Relaxed structures: I4/mmm Ba2ZrS4(001) on F-43m ZnSe(100)

5 cells of Ba2ZrS4(001) on 8 of ZnSe(100), with [120] along [001]; the film is strained by +1.8% and +1.8% in the plane and −0.8% along its normal. The learned potential PET-MAD placed the film on the substrate, for up to three pairs of terminations. DFT then relaxed up to 6 Å on each side of the interface, with the rest of the substrate held and the rest of the film rigid, and the same atoms of each slab alone.

The interface (30 Ba, 60 S, 56 Se, 56 Zn and 15 Zr atoms), relaxed in r2SCAN+rVV10:
217
Lattice="7.9828 7.9828 0 -7.9828 7.9828 0 0 0 53.76" pbc="T T F"
Zn 1.99 2.002 6.525
Zn -2.001 5.994 6.525
Zn 5.981 5.994 6.525
Zn 1.99 9.985 6.525
Se -0.246 1.996 6.649
Se -4.238 5.988 6.649
Se 0.238 5.988 6.644
Se 3.745 5.988 6.649
Se -3.754 9.979 6.644
Se -0.246 9.979 6.649
Se 4.229 9.979 6.644
Se 0.238 13.97 6.644
Zn -0.005 3.993 8.112
Zn 3.988 3.991 8.111
Zn -3.996 7.985 8.112
Zn -0.004 7.982 8.111
Zn 3.987 7.985 8.112
Zn 7.979 7.982 8.111
Zn -0.005 11.976 8.112
Zn 3.988 11.974 8.111
Se -2 4.002 9.54
Se 1.991 3.98 9.54
Se -5.991 7.994 9.54
Se -2.001 7.972 9.54
Se 1.992 7.994 9.54
Se 5.982 7.972 9.54
Se -2 11.985 9.54
Se 1.991 11.963 9.54
Zn -1.996 1.996 10.952
Zn 1.996 1.996 10.952
Zn -5.987 5.987 10.952
Zn -1.996 5.987 10.952
Zn 1.996 5.987 10.952
Zn 5.987 5.987 10.952
Zn -1.996 9.979 10.952
Zn 1.996 9.979 10.952
Se 0 1.996 12.363
Se -3.991 5.987 12.363
Se 0 5.987 12.363
Se 3.991 5.987 12.363
Se -3.991 9.979 12.363
Se 0 9.979 12.363
Se 3.991 9.979 12.363
Se 0 13.97 12.363
Zn 0 0 13.774
Zn -3.991 3.991 13.774
Zn 0 3.991 13.774
Zn 3.991 3.991 13.774
Zn -3.991 7.983 13.774
Zn 0 7.983 13.774
Zn 3.991 7.983 13.774
Zn 0 11.974 13.774
Se -1.996 3.991 15.185
Se 1.996 3.991 15.185
Se -5.987 7.983 15.185
Se -1.996 7.983 15.185
Se 1.996 7.983 15.185
Se 5.987 7.983 15.185
Se -1.996 11.974 15.185
Se 1.996 11.974 15.185
Zn -1.996 1.996 16.597
Zn 1.996 1.996 16.597
Zn -5.987 5.987 16.597
Zn -1.996 5.987 16.597
Zn 1.996 5.987 16.597
Zn 5.987 5.987 16.597
Zn -1.996 9.979 16.597
Zn 1.996 9.979 16.597
Se 0 1.996 18.008
Se -3.991 5.987 18.008
Se 0 5.987 18.008
Se 3.991 5.987 18.008
Se -3.991 9.979 18.008
Se 0 9.979 18.008
Se 3.991 9.979 18.008
Se 0 13.97 18.008
Zn 0 0 19.412
Zn -3.992 3.992 19.406
Zn 0.08 3.996 19.401
Zn 3.992 3.991 19.435
Zn -4.027 7.98 19.426
Zn 0 7.983 19.423
Zn 4.027 7.986 19.426
Zn -0.08 11.97 19.401
Se -1.941 4.005 20.728
Se 1.94 11.963 20.73
Se -2.018 7.954 20.814
Se 2.019 8.012 20.814
Se 2.022 4.005 20.889
Se -6.023 7.971 20.856
Se 6.023 7.994 20.856
Se -2.021 11.96 20.889
Zn -1.833 2.072 22.19
Zn -2.042 5.916 22.203
Zn 2.043 10.05 22.202
Zn 1.832 13.895 22.194
Zn 5.93 6.02 22.283
Zn 1.925 6.06 22.256
Zn -5.928 9.945 22.283
Zn -1.925 9.905 22.257
Se -4.134 5.636 23.508
Se 4.134 10.329 23.507
Se 3.937 5.988 23.746
Se -0.1 6.229 23.678
Se 0.102 9.737 23.676
Se -3.936 9.977 23.747
Se 0.086 2.051 23.768
Se -0.088 13.917 23.775
Zn -3.712 7.728 24.372
Zn 3.714 8.237 24.37
Zn 0.702 4.206 24.554
Zn -0.698 11.759 24.555
S 1.795 4.691 26.506
S -3.221 6.971 26.536
S 3.229 8.992 26.535
S -1.788 11.265 26.506
Ba -1.827 2.62 26.557
S -7.951 7.994 26.627
Ba 1.84 13.344 26.558
Ba 0.001 7.986 26.656
Ba 4.826 6.17 26.958
Ba -4.831 9.786 26.961
S -3.985 3.989 28.751
S -0.819 5.578 28.894
S 0.829 10.383 28.897
S 0.758 2.416 29.113
Zr 1.558 4.786 29.107
Zr -3.166 6.422 29.073
S -5.563 7.191 29.125
Zr -7.978 7.981 29.078
S 5.575 8.766 29.113
Zr 3.175 9.54 29.073
Zr -1.55 11.175 29.106
S -0.747 13.548 29.099
S 2.348 7.149 29.177
S -2.335 8.812 29.177
S -3.987 11.972 29.153
Ba -1.59 3.192 31.258
Ba 4.797 6.385 31.258
Ba 0.007 7.982 31.258
Ba -4.783 9.578 31.258
Ba 1.603 12.771 31.258
S 1.603 4.788 31.621
S -3.187 6.385 31.621
S -7.976 7.981 31.621
S 3.2 9.578 31.621
S -1.59 11.175 31.621
S -1.59 3.191 34.32
S 4.797 6.384 34.32
S 0.007 7.981 34.32
S -4.783 9.577 34.32
S 1.603 12.77 34.32
Ba 1.603 4.787 34.682
Ba -3.186 6.383 34.682
Ba -7.976 7.98 34.682
Ba 3.2 9.576 34.682
Ba -1.59 11.173 34.682
S 0.804 2.393 36.883
Zr -1.591 3.192 36.881
S -3.986 3.99 36.883
S -0.787 5.585 36.879
Zr 4.795 6.385 36.881
S -5.577 7.182 36.879
S 2.401 7.183 36.883
Zr 0.005 7.982 36.881
S -2.389 8.78 36.883
S 5.599 8.778 36.879
Zr -4.784 9.578 36.881
S 0.809 10.375 36.879
S -3.981 11.971 36.879
Zr 1.602 12.771 36.881
S -0.793 13.569 36.883
Ba 1.603 4.788 39.08
Ba -3.186 6.385 39.08
Ba -7.976 7.982 39.08
Ba 3.2 9.578 39.08
Ba -1.59 11.175 39.08
S -1.59 3.192 39.443
S 4.796 6.385 39.443
S 0.007 7.981 39.443
S -4.783 9.578 39.443
S 1.603 12.771 39.443
S 1.604 4.787 42.142
S -3.186 6.384 42.142
S -7.976 7.981 42.142
S 3.2 9.577 42.142
S -1.59 11.174 42.142
Ba -1.59 3.19 42.504
Ba 4.797 6.383 42.504
Ba 0.007 7.98 42.504
Ba -4.783 9.576 42.504
Ba 1.603 12.77 42.504
S 0.809 2.39 44.703
S -3.98 3.987 44.703
Zr 1.608 4.789 44.74
S -0.79 5.585 44.704
Zr -3.181 6.386 44.74
S -5.58 7.182 44.704
S 2.406 7.18 44.703
Zr -7.971 7.982 44.74
S -2.384 8.777 44.703
S 5.596 8.778 44.704
Zr 3.205 9.579 44.74
S 0.806 10.375 44.704
Zr -1.585 11.176 44.74
S -3.984 11.972 44.704
S -0.787 13.566 44.703
Ba -1.582 3.193 46.797
Ba 4.805 6.386 46.797
Ba 0.015 7.983 46.797
Ba -4.775 9.579 46.797
Ba 1.611 12.772 46.797
S 1.599 4.78 47.255
S -3.191 6.377 47.255
S 3.195 9.57 47.255
S -1.594 11.167 47.255
S 0.002 15.956 47.255

The strained slab of I4/mmm Ba2ZrS4(001) alone (30 Ba, 60 S and 15 Zr atoms), relaxed in r2SCAN+rVV10:
105
Lattice="7.9828 7.9828 0 -7.9828 7.9828 0 0 0 34.56" pbc="T T F"
S 1.703 4.827 6.907
S -3.3 6.481 6.908
S -7.962 7.987 6.911
S 3.307 9.48 6.909
S -1.681 11.093 6.908
Ba -1.618 3.087 7.368
Ba 4.726 6.392 7.36
Ba -0.006 8.002 7.366
Ba -4.733 9.577 7.361
Ba 1.638 12.888 7.366
Zr 0.001 0.001 9.432
S 0.797 2.398 9.444
S -3.982 3.99 9.424
Zr 1.601 4.786 9.417
S -0.805 5.566 9.389
Zr -3.188 6.393 9.431
Zr 3.19 9.575 9.43
S 0.815 10.406 9.395
Zr -1.601 11.181 9.418
S -0.789 13.566 9.428
S -5.585 7.192 9.508
S 2.368 7.194 9.491
S -2.36 8.77 9.502
S 5.591 8.769 9.499
S -3.987 11.976 9.5
Ba -1.591 3.193 11.656
Ba 4.795 6.386 11.656
Ba 0.005 7.983 11.656
Ba -4.785 9.579 11.656
Ba 1.602 12.773 11.656
S 1.601 4.79 12.019
S -3.188 6.386 12.019
S -7.978 7.983 12.019
S 3.198 9.579 12.019
S -1.592 11.176 12.019
S -1.591 3.192 14.718
S 4.795 6.385 14.718
S 0.005 7.982 14.718
S -4.785 9.578 14.718
S 1.602 12.771 14.718
Ba 1.602 4.788 15.08
Ba -3.188 6.385 15.08
Ba -7.978 7.981 15.08
Ba 3.198 9.578 15.08
Ba -1.591 11.174 15.08
S 0.802 2.394 17.281
Zr -1.593 3.193 17.279
S -3.987 3.991 17.281
S -0.789 5.586 17.277
Zr 4.793 6.387 17.279
S -5.579 7.183 17.277
S 2.399 7.184 17.281
Zr 0.004 7.983 17.279
S -2.391 8.781 17.281
S 5.597 8.779 17.277
Zr -4.786 9.58 17.279
S 0.807 10.376 17.277
S -3.982 11.973 17.277
Zr 1.6 12.773 17.279
S -0.794 13.57 17.281
Ba 1.602 4.79 19.477
Ba -3.188 6.386 19.477
Ba -7.978 7.983 19.477
Ba 3.198 9.579 19.477
Ba -1.591 11.176 19.477
S -1.592 3.193 19.84
S 4.795 6.386 19.84
S 0.005 7.983 19.84
S -4.785 9.579 19.84
S 1.601 12.772 19.84
S 1.602 4.789 22.54
S -3.188 6.385 22.54
S -7.978 7.982 22.54
S 3.198 9.578 22.54
S -1.591 11.175 22.54
Ba -1.591 3.191 22.902
Ba 4.795 6.384 22.902
Ba 0.005 7.981 22.902
Ba -4.785 9.578 22.902
Ba 1.602 12.771 22.902
S 0.808 2.392 25.1
S -3.982 3.988 25.1
Zr 1.607 4.791 25.137
S -0.792 5.587 25.102
Zr -3.183 6.387 25.137
S -5.582 7.183 25.102
S 2.404 7.182 25.1
Zr -7.973 7.984 25.137
S -2.385 8.778 25.1
S 5.594 8.78 25.102
Zr 3.203 9.58 25.137
S 0.804 10.376 25.102
Zr -1.586 11.177 25.137
S -3.985 11.973 25.102
S -0.789 13.568 25.1
Ba -1.583 3.194 27.194
Ba 4.803 6.387 27.194
Ba 0.013 7.984 27.194
Ba -4.777 9.58 27.194
Ba 1.61 12.774 27.194
S 1.597 4.782 27.653
S -3.193 6.378 27.653
S 3.194 9.571 27.653
S -1.596 11.168 27.653
S 0 15.958 27.653

The interface (30 Ba, 60 S, 56 Se, 56 Zn and 15 Zr atoms), relaxed in r2SCAN+rVV10:
217
Lattice="7.9828 7.9828 0 -7.9828 7.9828 0 0 0 57.6" pbc="T T F"
Se -0.01 1.993 7.056
Se -4.001 5.985 7.056
Se 3.981 5.985 7.056
Se -0.01 9.976 7.056
Zn -0.003 0.492 8.781
Zn 0 3.499 8.778
Zn -3.995 4.484 8.781
Zn 3.988 4.484 8.781
Zn -3.992 7.491 8.778
Zn 3.991 7.49 8.778
Zn -0.003 8.475 8.781
Zn -0.001 11.482 8.778
Se -1.997 3.993 10.099
Se 1.991 3.994 10.102
Se -5.989 7.984 10.099
Se -2.001 7.985 10.102
Se 1.994 7.984 10.099
Se 5.982 7.985 10.102
Se -1.997 11.976 10.099
Se 1.991 11.976 10.102
Zn -1.974 5.989 11.529
Zn 1.976 5.99 11.531
Zn -5.965 9.981 11.529
Zn -2.016 9.982 11.531
Zn 2.018 9.981 11.529
Zn 5.967 9.982 11.531
Zn -1.974 13.972 11.529
Zn 1.976 13.973 11.531
Se 0 1.996 12.935
Se -3.991 5.987 12.935
Se 0 5.987 12.935
Se 3.991 5.987 12.935
Se -3.991 9.979 12.935
Se 0 9.979 12.935
Se 3.991 9.979 12.935
Se 0 13.97 12.935
Zn 0 0 14.347
Zn -3.991 3.991 14.347
Zn 0 3.991 14.347
Zn 3.991 3.991 14.347
Zn -3.991 7.983 14.347
Zn 0 7.983 14.347
Zn 3.991 7.983 14.347
Zn 0 11.974 14.347
Se -1.996 3.991 15.758
Se 1.996 3.991 15.758
Se -5.987 7.983 15.758
Se -1.996 7.983 15.758
Se 1.996 7.983 15.758
Se 5.987 7.983 15.758
Se -1.996 11.974 15.758
Se 1.996 11.974 15.758
Zn -1.996 1.996 17.169
Zn 1.996 1.996 17.169
Zn -5.987 5.987 17.169
Zn -1.996 5.987 17.169
Zn 1.996 5.987 17.169
Zn 5.987 5.987 17.169
Zn -1.996 9.979 17.169
Zn 1.996 9.979 17.169
Se 0 1.996 18.58
Se -3.991 5.987 18.58
Se 0 5.987 18.58
Se 3.991 5.987 18.58
Se -3.991 9.979 18.58
Se 0 9.979 18.58
Se 3.991 9.979 18.58
Se 0 13.97 18.58
Zn 0 0 19.991
Zn -3.991 3.991 19.991
Zn 0 3.991 19.991
Zn 3.991 3.991 19.991
Zn -3.991 7.983 19.991
Zn 0 7.983 19.991
Zn 3.991 7.983 19.991
Zn 0 11.974 19.991
Se -1.996 4.029 21.407
Se 2.001 3.99 21.398
Se 2.007 7.945 21.411
Se -5.99 8.03 21.414
Se -1.999 7.988 21.391
Se 5.986 7.976 21.386
Se -2.003 11.953 21.414
Se 1.996 11.979 21.374
Zn 2.017 5.938 22.843
Zn -2.002 6.041 22.838
Zn 5.98 5.992 22.794
Zn -2.021 9.941 22.836
Zn 2.007 9.987 22.76
Zn 5.983 9.979 22.758
Zn 1.985 13.974 22.761
Zn 2.018 2.05 22.859
Se -0.042 2.049 24.229
Se -4.04 6.02 24.206
Se 0.03 9.933 24.17
Se 4.005 9.965 24.183
Se -0.003 13.979 24.188
Se 4.03 5.925 24.291
Se 0.014 5.979 24.26
Se -3.99 9.983 24.326
Zn -3.579 3.98 25.497
Zn -7.585 8.019 25.517
Zn 0.581 7.965 25.534
Zn 3.539 7.957 25.525
Zn -0.349 11.946 25.49
Zn -0.57 3.993 25.584
Zn -4.619 7.962 25.579
Zn -3.35 11.959 25.667
Se -2.118 4.369 27.235
Se -6.148 7.866 27.304
Se 2.067 8.316 27.256
Se -1.748 11.738 27.308
S 6.143 8.318 29.75
S -0.047 5.157 29.815
S 1.373 10.271 29.824
S -3.831 11.525 29.818
S -4.772 6.501 29.856
Ba 1.291 2.096 30.195
Ba 2.935 6.575 30.203
Ba -1.925 8.218 30.247
Ba 4.46 11.477 30.235
Ba -0.118 13.162 30.185
S -1.074 2.751 32.331
Zr -0.245 5.138 32.346
S 5.385 5.908 32.305
S -7.407 7.564 32.27
S 0.534 7.56 32.286
Zr 6.129 8.323 32.263
S -4.241 9.115 32.337
S 3.72 9.084 32.319
Zr 1.339 9.939 32.313
S -1.084 10.708 32.255
Zr -3.458 11.518 32.329
S -2.613 5.934 32.411
Zr -5.035 6.726 32.355
S 2.138 4.352 32.504
S 2.129 12.339 32.476
Ba 1.352 1.95 34.55
Ba -3.438 3.547 34.55
Ba 2.949 6.74 34.55
Ba -1.841 8.337 34.55
Ba -0.244 13.127 34.55
S -0.245 5.143 34.913
S -5.034 6.74 34.913
S 6.142 8.336 34.913
S 1.352 9.933 34.913
S -3.438 11.53 34.913
S 1.352 1.949 37.613
S -3.438 3.546 37.613
S 2.949 6.739 37.613
S -1.841 8.336 37.613
S -0.244 13.125 37.613
Ba -0.244 5.142 37.975
Ba -5.034 6.738 37.975
Ba 6.142 8.335 37.975
Ba 1.352 9.932 37.975
Ba -3.438 11.528 37.975
Zr 1.351 1.951 40.173
S -1.044 2.748 40.175
Zr -3.439 3.547 40.173
S 2.154 4.344 40.171
S -2.635 5.94 40.171
S 5.343 5.941 40.175
Zr 2.947 6.74 40.173
S -7.425 7.537 40.171
S 0.553 7.538 40.175
Zr -1.842 8.337 40.173
S -4.237 9.135 40.175
S 3.751 9.133 40.171
S -1.039 10.73 40.171
S 2.149 12.328 40.175
Zr -0.246 13.127 40.173
Ba -0.244 5.144 42.372
Ba -5.034 6.74 42.372
Ba 6.142 8.337 42.372
Ba 1.352 9.933 42.372
Ba -3.438 11.53 42.372
S 1.352 1.95 42.735
S -3.438 3.547 42.735
S 2.948 6.74 42.735
S -1.841 8.336 42.735
S -0.245 13.126 42.735
S -0.244 5.143 45.434
S -5.034 6.739 45.434
S 6.142 8.336 45.434
S 1.352 9.932 45.434
S -3.438 11.529 45.434
Ba 1.352 1.949 45.797
Ba -3.438 3.545 45.797
Ba 2.949 6.738 45.797
Ba -1.841 8.335 45.797
Ba -0.244 13.125 45.797
S -1.038 2.746 47.995
S 2.151 4.344 47.997
Zr -0.24 5.144 48.032
S -2.638 5.94 47.997
S 5.348 5.939 47.995
Zr -5.029 6.741 48.032
S -7.428 7.537 47.997
S 0.558 7.535 47.995
Zr 6.147 8.338 48.032
S -4.232 9.132 47.995
S 3.748 9.134 47.997
Zr 1.357 9.934 48.032
S -1.042 10.73 47.997
Zr -3.433 11.531 48.032
S 2.155 12.325 47.995
Ba 1.36 1.951 50.089
Ba -3.43 3.548 50.089
Ba 2.957 6.741 50.089
Ba -1.833 8.338 50.089
Ba -0.237 13.127 50.089
S -0.249 5.136 50.548
S -5.039 6.732 50.548
S 6.137 8.329 50.548
S 1.347 9.925 50.548
S -3.442 11.522 50.548
